Relaxed structures from a DFT study of C on Si's site next to interstitial H in SiC (P63mc)

They can include metastable forms and reference structures, such as a clean host or a free molecule. Learned potentials proposed many of the starting structures, and made any amorphous part.

A periodic cell (C201HSi199, net moment 1 μB), relaxed in DD-r2SCAN (15.1% exact exchange):
401
Lattice="15.3472 0 0 -7.6736 13.2911 0 0 0 20.0951" pbc="T T T"
Si 0.002 0.004 0.001
Si 3.069 0.007 -0.001
Si 6.136 0.004 0.001
Si 9.206 0.003 0.001
Si 12.279 0.003 0.001
Si 10.742 2.661 0
Si -3.07 5.32 0.001
Si 9.208 5.32 0.001
Si -4.605 7.979 0.003
Si -1.537 7.983 0.006
Si 1.533 7.98 0.002
Si 4.605 7.98 0.002
Si 7.675 7.983 0.006
Si -6.138 10.638 0.003
Si -3.071 10.638 0.003
Si -0.005 10.636 0.007
Si 3.069 10.636 0.005
Si 6.142 10.636 0.007
C 0.003 0.007 1.887
C 3.069 0.015 1.885
C 6.135 0.007 1.887
C 9.206 0.005 1.886
C 12.279 0.005 1.886
C -1.535 2.665 1.882
C 1.53 2.674 1.872
C 4.608 2.674 1.872
C 7.673 2.665 1.882
C 10.742 2.662 1.884
C -3.071 5.322 1.885
C -0.004 5.329 1.882
C 3.069 5.33 1.879
C 6.142 5.329 1.882
C 9.208 5.322 1.885
C -4.605 7.981 1.888
C -1.54 7.988 1.894
C 1.532 7.985 1.887
C 4.606 7.985 1.887
C 7.677 7.988 1.894
C -6.134 10.643 1.889
C -3.075 10.643 1.889
C -0.009 10.639 1.896
C 3.069 10.639 1.89
C 6.147 10.639 1.896
Si 0.002 1.781 2.509
Si 3.069 1.799 2.493
Si 6.136 1.781 2.51
Si 9.207 1.778 2.512
Si 12.278 1.778 2.512
Si -1.535 4.437 2.512
Si 1.533 4.446 2.506
Si 4.605 4.446 2.506
Si 7.673 4.437 2.512
Si 10.742 4.434 2.513
Si -3.071 7.093 2.517
Si -0.004 7.101 2.515
Si 3.069 7.101 2.513
Si 6.142 7.101 2.515
Si 9.209 7.093 2.517
Si -4.605 9.753 2.519
Si -1.55 9.761 2.534
Si 1.53 9.757 2.52
Si 4.608 9.757 2.52
Si 7.688 9.761 2.534
Si -6.135 12.413 2.519
Si -3.075 12.413 2.519
Si -0.004 12.413 2.517
Si 3.069 12.412 2.515
Si 6.142 12.413 2.517
C 0.005 1.783 4.4
C 3.069 1.825 4.366
C 6.133 1.783 4.4
C 9.206 1.777 4.403
C 12.279 1.777 4.403
C -1.534 4.436 4.402
C 7.672 4.436 4.402
C 10.742 4.432 4.404
C 1.531 4.458 4.394
C 4.607 4.458 4.394
C -3.071 7.089 4.406
C -0.007 7.107 4.405
C 3.069 7.109 4.403
C 6.145 7.107 4.405
C 9.209 7.089 4.406
C -4.605 9.741 4.408
C -1.568 9.77 4.443
C 1.524 9.762 4.412
C 4.613 9.762 4.412
C 7.706 9.77 4.443
C -6.124 12.419 4.415
C -3.085 12.419 4.415
C -0.008 12.415 4.407
C 3.069 12.413 4.405
C 6.146 12.415 4.407
Si 0.009 0.009 5.025
Si 6.129 0.009 5.025
Si 9.204 0.005 5.024
Si 12.281 0.005 5.024
Si 3.069 0.069 4.988
Si -1.532 2.663 5.022
Si 1.532 2.69 5.011
Si 4.605 2.69 5.011
Si 7.67 2.663 5.022
Si 10.742 2.659 5.024
Si -3.07 5.316 5.025
Si -0.005 5.334 5.022
Si 3.069 5.338 5.019
Si 6.143 5.334 5.022
Si 9.207 5.316 5.025
Si -1.546 7.985 5.034
Si 1.53 7.99 5.027
Si 4.608 7.99 5.027
Si 7.683 7.985 5.034
Si 10.742 7.967 5.031
Si -0.02 10.646 5.037
Si 3.069 10.643 5.028
Si 6.157 10.646 5.037
Si -6.086 10.653 5.077
Si -3.124 10.653 5.077
C 3.069 0.24 6.824
C 0.018 0.006 6.907
C 6.119 0.006 6.907
C 9.202 0 6.908
C 12.283 0 6.908
C -1.532 2.657 6.906
C 1.52 2.715 6.894
C 4.618 2.715 6.894
C 7.67 2.657 6.906
C 10.742 2.652 6.908
C -0.007 5.336 6.905
C 3.069 5.342 6.903
C 6.145 5.336 6.905
C 9.206 5.305 6.91
C 12.279 5.305 6.91
C 10.743 7.938 6.914
C -1.544 7.975 6.915
C 1.528 7.991 6.911
C 4.61 7.991 6.911
C 7.682 7.975 6.915
C -0.054 10.643 6.92
C 3.069 10.641 6.912
C 6.191 10.643 6.92
C -5.966 10.628 7.012
C -3.243 10.628 7.012
H -4.605 12.499 7.173
Si 7.665 0.883 7.535
Si 10.743 0.88 7.537
Si 13.82 0.883 7.535
Si 1.52 0.955 7.511
Si 4.618 0.955 7.511
Si 9.206 3.535 7.536
Si 12.279 3.535 7.536
Si -0.009 3.568 7.531
Si 3.069 3.573 7.526
Si 6.146 3.568 7.531
Si -1.54 6.203 7.54
Si 1.53 6.217 7.535
Si 4.608 6.217 7.535
Si 7.678 6.203 7.54
Si 10.742 6.178 7.54
Si -0.016 8.866 7.542
Si 3.069 8.869 7.538
Si 6.153 8.866 7.542
Si 1.514 11.521 7.539
Si 4.624 11.521 7.539
Si -3.089 8.825 7.559
Si 9.227 8.825 7.559
Si -1.616 11.529 7.563
Si 7.754 11.529 7.563
C -4.605 10.958 7.729
C -4.605 11.382 9.243
C 1.533 0.881 9.398
C 4.605 0.881 9.398
C 7.67 0.879 9.425
C 10.743 0.878 9.427
C 13.815 0.879 9.425
C 0.001 3.539 9.422
C 3.069 3.545 9.418
C 6.137 3.539 9.422
C 9.207 3.533 9.427
C 12.278 3.533 9.427
C -1.533 6.187 9.429
C 1.534 6.202 9.426
C 4.604 6.202 9.426
C 7.67 6.187 9.429
C 10.743 6.182 9.43
C -3.064 8.818 9.439
C 9.202 8.818 9.439
C -0.004 8.855 9.431
C 3.069 8.859 9.428
C 6.142 8.855 9.431
C -1.546 11.512 9.44
C 1.53 11.514 9.428
C 4.608 11.514 9.428
C 7.684 11.512 9.44
Si -4.605 13.241 9.936
Si 10.743 2.649 10.047
Si 1.538 2.651 10.036
Si 4.599 2.651 10.036
Si 7.67 2.651 10.045
Si 13.815 2.651 10.045
Si 0.003 5.308 10.048
Si 3.069 5.315 10.044
Si 6.135 5.308 10.048
Si 1.534 7.973 10.048
Si 4.604 7.973 10.048
Si -3.068 10.591 10.032
Si -0.004 10.628 10.048
Si 3.069 10.63 10.046
Si 6.142 10.628 10.048
Si 9.206 10.591 10.032
Si -7.668 13.287 10.042
Si -1.541 13.287 10.043
Si 1.532 13.286 10.047
Si 4.606 13.286 10.047
Si 9.206 5.302 10.05
Si 12.279 5.302 10.05
Si 10.743 7.948 10.059
Si -1.53 7.953 10.055
Si 7.667 7.953 10.055
C 1.536 2.647 11.92
C 4.602 2.647 11.92
C 7.671 2.651 11.93
C 10.743 2.651 11.932
C 13.814 2.651 11.93
C 0.002 5.308 11.932
C 3.069 5.311 11.928
C 6.136 5.308 11.932
C 9.206 5.306 11.934
C 12.279 5.306 11.934
C -1.532 7.963 11.937
C 1.535 7.97 11.932
C 4.603 7.97 11.932
C 7.67 7.963 11.937
C 10.743 7.959 11.939
C -6.132 10.618 11.917
C -3.077 10.618 11.917
C -0.002 10.627 11.931
C 3.069 10.629 11.931
C 6.14 10.627 11.931
C -4.605 13.249 11.86
C -7.671 13.285 11.925
C -1.538 13.285 11.925
C 1.533 13.286 11.931
C 4.605 13.286 11.931
Si 3.069 1.745 12.524
Si -6.136 12.391 12.538
Si -3.073 12.391 12.538
Si 0.001 1.765 12.554
Si 6.137 1.765 12.555
Si 9.207 1.766 12.559
Si 12.278 1.766 12.559
Si -1.533 4.423 12.56
Si 1.537 4.421 12.556
Si 4.601 4.421 12.556
Si 7.671 4.423 12.56
Si 10.743 4.422 12.562
Si -3.068 7.077 12.565
Si 0.003 7.081 12.563
Si 3.069 7.084 12.56
Si 6.135 7.081 12.563
Si 9.206 7.077 12.565
Si -4.605 9.733 12.558
Si -1.536 9.738 12.555
Si 1.534 9.743 12.56
Si 4.604 9.743 12.56
Si 7.674 9.738 12.555
Si -0.003 12.4 12.557
Si 3.069 12.401 12.56
Si 6.14 12.4 12.557
C 0 1.767 14.445
C 3.069 1.757 14.425
C 6.138 1.767 14.445
C 9.207 1.768 14.45
C 12.278 1.768 14.45
C 1.536 4.424 14.446
C 4.602 4.424 14.446
C -4.605 9.74 14.448
C -1.537 9.743 14.446
C 7.675 9.743 14.446
C -6.137 12.399 14.434
C -3.072 12.399 14.434
C -0.001 12.402 14.448
C 6.139 12.402 14.448
C -1.534 4.426 14.45
C 7.672 4.426 14.45
C 10.743 4.426 14.452
C -3.069 7.083 14.454
C 0.001 7.084 14.452
C 3.069 7.085 14.45
C 6.137 7.084 14.452
C 9.207 7.083 14.454
C 1.534 9.744 14.451
C 4.604 9.744 14.451
C 3.069 12.402 14.45
Si 1.537 2.65 15.06
Si 4.601 2.65 15.06
Si 7.672 2.654 15.069
Si 10.743 2.654 15.071
Si 13.813 2.654 15.069
Si 0.001 5.312 15.07
Si 3.069 5.313 15.068
Si 6.137 5.312 15.07
Si 9.207 5.312 15.073
Si 12.278 5.312 15.073
Si -1.535 7.971 15.071
Si 1.535 7.972 15.072
Si 4.603 7.972 15.072
Si 7.673 7.971 15.071
Si 10.743 7.97 15.072
Si -6.138 10.629 15.066
Si -3.071 10.629 15.066
Si -0.002 10.63 15.07
Si 3.069 10.631 15.072
Si 6.14 10.63 15.07
Si -7.671 13.286 15.064
Si -4.605 13.283 15.061
Si -1.538 13.286 15.064
Si 1.533 13.288 15.071
Si 4.604 13.288 15.071
C 3.069 -0.001 16.947
C 1.536 2.657 16.947
C 4.602 2.657 16.947
C 9.207 -0.001 16.956
C 12.278 -0.001 16.956
C -1.535 2.657 16.953
C 7.673 2.657 16.953
C 10.743 2.657 16.956
C -3.07 5.316 16.957
C 0 5.317 16.954
C 3.069 5.317 16.953
C 6.138 5.317 16.954
C 9.207 5.316 16.957
C -4.605 7.975 16.957
C -1.535 7.976 16.956
C 1.534 7.976 16.957
C 4.604 7.976 16.957
C 7.673 7.976 16.956
C -6.139 10.633 16.952
C -3.07 10.633 16.952
C -0.002 10.633 16.955
C 3.069 10.633 16.958
C 6.139 10.633 16.955
C -7.672 13.29 16.95
C -1.537 13.29 16.95
Si 1.535 0.886 17.579
Si 4.603 0.886 17.579
Si 7.671 0.885 17.582
Si 10.743 0.885 17.585
Si 13.814 0.885 17.582
Si 0 3.545 17.579
Si 3.069 3.545 17.578
Si 6.138 3.545 17.579
Si 9.207 3.544 17.584
Si 12.278 3.544 17.584
Si -1.535 6.204 17.585
Si 1.534 6.204 17.583
Si 4.604 6.204 17.583
Si 7.673 6.204 17.585
Si 10.743 6.203 17.585
Si -3.07 8.862 17.585
Si -0.001 8.862 17.586
Si 3.069 8.862 17.586
Si 6.139 8.862 17.586
Si 9.208 8.862 17.585
Si -4.605 11.52 17.582
Si -1.536 11.519 17.583
Si 1.533 11.518 17.586
Si 4.605 11.518 17.586
Si 7.674 11.519 17.583
C 1.534 0.891 19.47
C 4.603 0.891 19.47
C 7.672 0.889 19.474
C 10.743 0.888 19.475
C 13.813 0.889 19.474
C 9.208 3.547 19.474
C 12.277 3.547 19.474
C -0.002 3.55 19.468
C 3.069 3.551 19.468
C 6.14 3.55 19.468
C -1.537 6.209 19.476
C 1.533 6.208 19.473
C 4.604 6.208 19.473
C 7.675 6.209 19.476
C 10.743 6.206 19.475
C -3.071 8.866 19.476
C -0.002 8.865 19.477
C 3.069 8.865 19.477
C 6.14 8.865 19.477
C 9.209 8.866 19.476
C -4.605 11.525 19.474
C -1.537 11.523 19.475
C 1.532 11.52 19.479
C 4.606 11.52 19.479
C 7.675 11.523 19.475
Si -1.535 2.662 20.093
Si 1.532 2.666 20.087
Si 4.606 2.666 20.087
Si 7.672 2.662 20.093
Si -0.002 5.323 20.093
Si 3.069 5.323 20.091
Si 6.14 5.323 20.093

A periodic cell (C201HSi199, charge -1), relaxed in DD-r2SCAN (15.1% exact exchange):
401
Lattice="15.3472 0 0 -7.6736 13.2911 0 0 0 20.0951" pbc="T T T"
Si 9.217 -0.001 0
Si 12.286 0 0.003
Si 1.543 2.647 0.02
Si 4.599 2.645 0.021
Si -1.53 2.656 0.005
Si 7.677 2.653 0.003
Si 10.746 2.657 0.001
Si -3.067 5.315 0.001
Si 0.004 5.309 0.003
Si 3.072 5.311 0.006
Si 6.139 5.312 0.007
Si 9.21 5.316 0.003
Si -4.598 7.975 0.003
Si -1.53 7.968 -0.001
Si 1.538 7.971 0.002
Si 4.608 7.973 0.003
Si 7.678 7.977 0.007
Si -6.13 10.644 0.021
Si 0.004 10.631 0.002
Si 3.074 10.632 0.002
Si 6.145 10.634 0.006
Si -7.66 13.289 0.02
Si -4.589 13.283 0.022
C 6.173 0.006 1.849
C -3.058 10.601 1.849
C 0.021 0 1.907
C 12.291 0.001 1.885
C 1.545 2.64 1.907
C 4.591 2.639 1.914
C -1.534 2.658 1.886
C 7.677 2.655 1.885
C 10.745 2.658 1.883
C -3.068 5.314 1.883
C 0.006 5.305 1.885
C 3.071 5.308 1.888
C 6.137 5.31 1.89
C 9.209 5.316 1.885
C -4.6 7.974 1.885
C -1.524 7.962 1.879
C 1.542 7.968 1.884
C 4.609 7.972 1.885
C 7.678 7.98 1.89
C 0.009 10.628 1.883
C 3.079 10.63 1.884
C 6.147 10.635 1.888
C -6.129 10.654 1.914
C -4.565 13.268 1.904
C 1.551 13.288 1.879
Si -0.002 1.773 2.528
Si 6.141 1.755 2.515
Si 9.212 1.767 2.513
Si 12.279 1.772 2.515
Si -1.534 4.429 2.515
Si 1.539 4.416 2.521
Si 4.6 4.412 2.522
Si 7.675 4.424 2.514
Si 10.744 4.43 2.513
Si -3.063 7.088 2.513
Si 0.007 7.078 2.513
Si 3.075 7.081 2.515
Si 6.143 7.086 2.516
Si 9.214 7.091 2.514
Si -1.526 9.738 2.517
Si 1.543 9.742 2.513
Si 4.614 9.746 2.515
Si -4.588 9.754 2.515
Si 7.687 9.76 2.522
Si -2.992 12.36 2.515
Si 0.012 12.402 2.517
Si 3.083 12.405 2.513
Si 6.153 12.409 2.521
Si 3.064 1.715 2.576
Si -6.092 12.439 2.576
C -2.748 12.219 4.266
C 6.14 1.749 4.401
C -0.03 1.79 4.416
C 9.212 1.771 4.402
C 12.27 1.776 4.406
C -1.542 4.435 4.406
C 1.532 4.423 4.409
C 4.587 4.386 4.408
C 7.672 4.425 4.403
C 10.739 4.433 4.403
C -3.067 7.086 4.402
C 0.019 7.063 4.402
C 3.081 7.076 4.404
C 6.146 7.085 4.405
C 9.212 7.093 4.403
C -1.487 9.675 4.401
C 1.558 9.734 4.401
C 4.62 9.743 4.404
C -4.583 9.758 4.4
C 7.703 9.784 4.408
C 0.087 12.399 4.401
C 3.101 12.402 4.402
C 6.144 12.411 4.409
C 2.973 1.656 4.507
C -6.086 12.547 4.507
H -4.042 12.967 4.792
Si -0.016 0.026 5.046
Si 12.287 0.003 5.026
Si 4.571 2.584 5.031
Si 7.665 2.647 5.018
Si 1.504 2.659 5.046
Si 10.736 2.661 5.023
Si 13.795 2.668 5.03
Si 0.002 5.307 5.026
Si 3.068 5.301 5.025
Si 6.13 5.298 5.021
Si 9.204 5.319 5.021
Si 12.272 5.321 5.023
Si -1.513 7.944 5.023
Si -4.598 7.988 5.018
Si 1.544 7.964 5.021
Si 4.611 7.971 5.023
Si 7.686 7.992 5.021
Si -3.003 10.616 4.985
Si 0.017 10.623 5.009
Si 3.083 10.63 5.021
Si 6.151 10.642 5.025
Si -6.091 10.699 5.031
Si -1.487 13.242 4.985
Si 1.573 13.288 5.023
C 2.736 0.193 5.165
C 2.97 0.058 6.771
C 9.21 0.003 6.91
C 12.268 0.006 6.913
C 15.314 0.016 6.926
C 1.504 2.679 6.926
C 4.593 2.659 6.906
C 7.667 2.658 6.904
C 10.734 2.663 6.91
C 13.795 2.668 6.917
C -0.01 5.322 6.913
C 3.064 5.316 6.91
C 6.133 5.314 6.906
C 9.203 5.32 6.907
C 12.27 5.322 6.91
C -4.607 7.981 6.904
C -1.537 7.972 6.91
C 1.535 7.973 6.907
C 4.604 7.975 6.908
C 7.673 7.981 6.906
C -6.145 10.642 6.906
C -3.069 10.64 6.885
C 0.003 10.631 6.9
C 3.071 10.633 6.907
C 6.136 10.638 6.91
C -1.54 13.287 6.885
Si 1.5 0.906 7.538
Si 4.566 0.874 7.463
Si 7.66 0.882 7.523
Si 10.734 0.89 7.538
Si 13.793 0.896 7.547
Si 3.055 3.543 7.534
Si 6.13 3.538 7.528
Si 9.198 3.546 7.532
Si -0.019 3.556 7.547
Si 12.265 3.552 7.539
Si -1.542 6.208 7.538
Si 1.529 6.203 7.536
Si 4.6 6.202 7.534
Si 7.668 6.206 7.53
Si 10.737 6.21 7.532
Si -3.073 8.874 7.523
Si -0.003 8.863 7.529
Si 3.068 8.862 7.533
Si 6.138 8.865 7.534
Si 9.209 8.872 7.528
Si -1.539 11.522 7.513
Si 1.532 11.52 7.529
Si 4.601 11.524 7.536
Si 7.667 11.532 7.533
Si -4.612 11.558 7.463
C 1.519 0.895 9.429
C 4.582 0.878 9.383
C 7.665 0.888 9.418
C 10.736 0.89 9.429
C 13.8 0.894 9.436
C 3.06 3.547 9.425
C 6.131 3.544 9.421
C 9.201 3.547 9.425
C -0.013 3.552 9.436
C 12.268 3.55 9.431
C -1.542 6.207 9.429
C 1.529 6.204 9.428
C 4.599 6.204 9.426
C 7.668 6.206 9.423
C 10.737 6.208 9.425
C -3.075 8.868 9.418
C -0.003 8.862 9.423
C 3.067 8.862 9.426
C 6.135 8.864 9.426
C 9.205 8.868 9.421
C -4.609 11.542 9.383
C -1.536 11.52 9.412
C 1.532 11.521 9.423
C 4.6 11.523 9.428
C 7.667 11.526 9.425
Si 3.058 0.007 10.031
Si 6.124 0.001 10.022
Si 9.199 0.002 10.041
Si 15.337 0.007 10.048
Si 1.524 2.664 10.048
Si 4.594 2.651 10.026
Si 7.666 2.658 10.04
Si 10.735 2.662 10.048
Si 3.064 5.317 10.045
Si 6.134 5.316 10.042
Si 9.203 5.32 10.043
Si 12.271 5.322 10.048
Si -4.608 7.982 10.04
Si -1.541 7.981 10.041
Si 1.53 7.977 10.044
Si 4.601 7.976 10.045
Si 7.671 7.98 10.042
Si -6.138 10.646 10.026
Si -3.077 10.645 10.022
Si -0.005 10.636 10.038
Si 3.065 10.635 10.044
Si 6.135 10.637 10.045
Si 12.269 0.004 10.05
Si 13.802 2.664 10.053
Si -0.008 5.322 10.05
C 3.064 0.003 11.921
C 6.131 0.003 11.916
C 9.203 0.002 11.928
C 12.273 0.002 11.935
C 15.341 0.003 11.933
C 1.529 2.662 11.933
C 4.599 2.655 11.919
C 7.669 2.659 11.927
C 10.738 2.661 11.933
C 13.807 2.662 11.937
C -0.004 5.32 11.935
C 3.066 5.318 11.931
C 6.136 5.317 11.928
C 9.204 5.319 11.929
C 12.273 5.32 11.933
C -4.607 7.978 11.927
C -1.539 7.978 11.928
C 1.532 7.976 11.93
C 4.602 7.976 11.931
C 7.671 7.977 11.928
C -6.139 10.639 11.919
C -3.076 10.639 11.916
C -0.004 10.635 11.925
C 3.067 10.634 11.93
C 6.136 10.635 11.931
Si -3.075 12.408 12.549
Si -0.004 1.775 12.562
Si 3.065 1.773 12.555
Si 6.133 1.772 12.551
Si 9.203 1.773 12.558
Si 12.273 1.774 12.563
Si -1.539 4.434 12.563
Si 1.531 4.433 12.561
Si 4.601 4.428 12.554
Si 7.67 4.431 12.557
Si 10.739 4.433 12.56
Si -3.073 7.092 12.557
Si -0.003 7.092 12.559
Si 3.067 7.09 12.559
Si 6.137 7.09 12.558
Si 9.206 7.091 12.557
Si 1.531 9.749 12.557
Si 4.602 9.748 12.559
Si -4.607 9.752 12.551
Si -1.541 9.752 12.55
Si 7.674 9.751 12.554
Si -6.142 12.408 12.555
Si -0.007 12.408 12.55
Si 3.065 12.406 12.559
Si 6.135 12.407 12.561
C 3.068 1.772 14.447
C 6.137 1.772 14.444
C 9.206 1.773 14.449
C 4.603 4.429 14.447
C 7.672 4.431 14.448
C -3.071 7.09 14.448
C 0 7.089 14.449
C 9.207 7.089 14.448
C -4.605 9.749 14.444
C -1.537 9.748 14.443
C 1.534 9.747 14.447
C 7.675 9.748 14.447
C -6.139 12.406 14.447
C -3.071 12.406 14.443
C -0.002 12.406 14.443
C 3.069 12.405 14.449
C -0.001 1.773 14.453
C 12.276 1.773 14.453
C -1.536 4.431 14.453
C 1.534 4.43 14.452
C 10.741 4.432 14.45
C 3.07 7.088 14.45
C 6.139 7.088 14.45
C 4.605 9.747 14.45
C 6.139 12.406 14.452
Si 0.001 0 15.074
Si 3.069 0 15.07
Si 6.137 0 15.067
Si 9.207 0 15.068
Si 12.278 0 15.073
Si -1.535 2.659 15.075
Si 1.535 2.657 15.074
Si 4.603 2.657 15.071
Si 7.671 2.659 15.069
Si 10.741 2.659 15.072
Si -3.071 5.318 15.072
Si 0 5.317 15.073
Si 3.07 5.315 15.072
Si 6.138 5.315 15.072
Si 9.207 5.317 15.071
Si -4.606 7.977 15.069
Si -1.535 7.976 15.068
Si 1.535 7.975 15.071
Si 4.605 7.974 15.072
Si 7.674 7.976 15.072
Si -6.138 10.634 15.071
Si -3.071 10.634 15.067
Si -0.001 10.634 15.066
Si 3.069 10.633 15.071
Si 6.14 10.633 15.072
C -1.531 7.972 16.95
C 0.003 10.631 16.949
C 1.538 13.29 16.95
C 0.004 -0.001 16.959
C 6.141 0 16.951
C 12.282 0 16.957
C -1.532 2.657 16.959
C 1.538 2.655 16.959
C 4.605 2.656 16.955
C 7.673 2.659 16.953
C 10.744 2.658 16.955
C -3.069 5.316 16.955
C 0.002 5.313 16.957
C 3.072 5.313 16.957
C 6.139 5.314 16.958
C 9.208 5.317 16.955
C -4.605 7.975 16.953
C 1.537 7.973 16.954
C 4.607 7.973 16.956
C 7.676 7.975 16.958
C -6.137 10.633 16.955
C -3.068 10.631 16.951
C 3.072 10.632 16.954
C 6.143 10.633 16.957
C -4.601 13.29 16.954
Si 1.541 0.883 17.594
Si 4.606 0.884 17.587
Si 7.679 0.886 17.579
Si 10.746 0.885 17.584
Si 13.818 0.884 17.59
Si 0.005 3.541 17.59
Si 3.072 3.54 17.591
Si 6.137 3.541 17.591
Si 9.208 3.544 17.585
Si 12.279 3.544 17.586
Si -1.532 6.2 17.584
Si 1.537 6.2 17.586
Si 4.605 6.201 17.587
Si 7.674 6.202 17.588
Si 10.743 6.203 17.585
Si -3.067 8.856 17.579
Si 0.002 8.86 17.583
Si 3.072 8.86 17.585
Si 6.141 8.861 17.587
Si 9.211 8.864 17.59
Si -4.601 11.518 17.587
Si -1.531 11.517 17.581
Si 1.537 11.518 17.583
Si 4.607 11.518 17.586
Si 7.678 11.519 17.591
C 1.547 0.879 19.484
C 4.611 0.882 19.475
C 7.687 0.887 19.461
C 10.751 0.885 19.472
C 13.823 0.883 19.481
C 0.008 3.537 19.481
C 3.072 3.538 19.482
C 6.136 3.538 19.484
C 9.21 3.544 19.474
C 12.281 3.542 19.474
C -1.53 6.196 19.472
C 1.538 6.198 19.475
C 4.606 6.2 19.477
C 7.674 6.202 19.478
C 10.744 6.201 19.474
C -3.063 8.849 19.461
C 0.005 8.857 19.471
C 3.073 8.859 19.474
C 6.142 8.861 19.477
C 9.212 8.867 19.484
C -4.597 11.516 19.475
C -1.527 11.515 19.465
C 1.54 11.517 19.472
C 4.61 11.518 19.475
C 7.68 11.52 19.482
Si 6.155 0.001 20.086
Si -3.062 10.619 20.086
